Relaxed structures: Fm-3m ZrN(100) on P63/mmc Pt2B(10-10)

11 cells of ZrN(100) on 4 of Pt2B(10-10), with [01-2] along [1-21-3]; the film is strained by +4.8% and −0.1% in the plane and −0.6% along its normal. The learned potential PET-MAD placed the film on the substrate, for up to three pairs of terminations. DFT then relaxed up to 6 Å on each side of the interface, with the rest of the substrate held and the rest of the film rigid, and the same atoms of each slab alone.

The strained slab of Fm-3m ZrN(100) alone (66 N and 66 Zr atoms), relaxed in r2SCAN+rVV10:
132
Lattice="2.9233 10.3259 0 -11.6931 0 0 0 0 25.6" pbc="T T F"
N -1.461 0.686 7.1
N -8.636 1.625 7.1
N -4.118 2.563 7.1
N 0.399 3.502 7.1
N -6.776 4.441 7.1
N -2.258 5.379 7.1
N -9.433 6.319 7.1
N -4.916 7.257 7.1
N -0.398 8.195 7.1
N -7.573 9.134 7.1
N -3.055 10.073 7.1
Zr -3.719 0.218 7.256
Zr -10.896 1.155 7.256
Zr -6.377 2.093 7.256
Zr -1.859 3.033 7.256
Zr -9.034 3.972 7.256
Zr -4.517 4.91 7.256
Zr 0 5.849 7.256
Zr -7.174 6.789 7.256
Zr -2.657 7.726 7.256
Zr 1.861 8.664 7.256
Zr -5.314 9.603 7.256
N -3.72 0.217 9.382
Zr -1.461 0.686 9.419
N -10.895 1.156 9.382
Zr -8.636 1.625 9.419
N -6.377 2.094 9.382
Zr -4.119 2.564 9.419
N -1.859 3.033 9.382
Zr 0.4 3.502 9.419
N -9.035 3.972 9.382
Zr -6.776 4.441 9.419
N -4.517 4.911 9.382
Zr -2.258 5.38 9.419
N 0.001 5.849 9.382
Zr -9.434 6.318 9.419
N -7.175 6.788 9.382
Zr -4.916 7.257 9.419
N -2.657 7.727 9.382
Zr -0.398 8.196 9.419
N 1.861 8.665 9.382
Zr -7.573 9.135 9.419
N -5.314 9.604 9.382
Zr -3.055 10.074 9.419
Zr -3.72 0.217 11.662
N -1.461 0.687 11.662
Zr -10.895 1.156 11.662
N -8.636 1.625 11.662
Zr -6.377 2.095 11.662
N -4.118 2.564 11.662
Zr -1.859 3.033 11.662
N 0.399 3.503 11.662
Zr -9.035 3.972 11.662
N -6.776 4.441 11.662
Zr -4.517 4.911 11.662
N -2.258 5.38 11.662
Zr 0.001 5.849 11.662
N -9.434 6.319 11.662
Zr -7.175 6.788 11.662
N -4.916 7.258 11.662
Zr -2.657 7.727 11.662
N -0.398 8.196 11.662
Zr 1.861 8.666 11.662
N -7.573 9.135 11.662
Zr -5.314 9.604 11.662
N -3.055 10.074 11.662
N -3.72 0.217 13.939
Zr -1.461 0.687 13.939
N -10.895 1.156 13.939
Zr -8.636 1.625 13.939
N -6.377 2.095 13.939
Zr -4.118 2.564 13.939
N -1.859 3.033 13.939
Zr 0.399 3.503 13.939
N -9.035 3.972 13.939
Zr -6.776 4.441 13.939
N -4.517 4.911 13.939
Zr -2.258 5.38 13.939
N 0.001 5.849 13.939
Zr -9.434 6.319 13.939
N -7.175 6.788 13.939
Zr -4.916 7.258 13.939
N -2.657 7.727 13.939
Zr -0.398 8.196 13.939
N 1.861 8.666 13.939
Zr -7.573 9.135 13.939
N -5.314 9.604 13.939
Zr -3.055 10.074 13.939
Zr -3.72 0.218 16.2
N -1.46 0.685 16.235
Zr -10.896 1.156 16.2
N -8.635 1.623 16.235
Zr -6.378 2.095 16.2
N -4.118 2.562 16.235
Zr -1.86 3.034 16.2
N 0.4 3.501 16.235
Zr -9.036 3.972 16.2
N -6.775 4.44 16.235
Zr -4.518 4.911 16.2
N -2.257 5.378 16.235
Zr 0 5.85 16.2
N -9.433 6.317 16.235
Zr -7.175 6.789 16.2
N -4.915 7.256 16.235
Zr -2.658 7.727 16.2
N -0.397 8.194 16.235
Zr 1.86 8.666 16.2
N -7.572 9.133 16.235
Zr -5.315 9.605 16.2
N -3.055 10.072 16.235
Zr -1.46 0.685 18.369
Zr -8.636 1.624 18.369
Zr -4.118 2.563 18.369
Zr 0.4 3.501 18.369
Zr -6.775 4.44 18.369
Zr -2.258 5.379 18.369
Zr -9.433 6.318 18.369
Zr -4.915 7.256 18.369
Zr -0.397 8.195 18.369
Zr -7.573 9.134 18.369
Zr -3.055 10.072 18.369
N -3.718 0.216 18.544
N -10.893 1.154 18.544
N -6.376 2.093 18.544
N -1.858 3.032 18.544
N -9.033 3.971 18.544
N -4.515 4.909 18.544
N 0.002 5.848 18.544
N -7.173 6.787 18.544
N -2.655 7.726 18.544
N 1.863 8.664 18.544
N -5.313 9.603 18.544
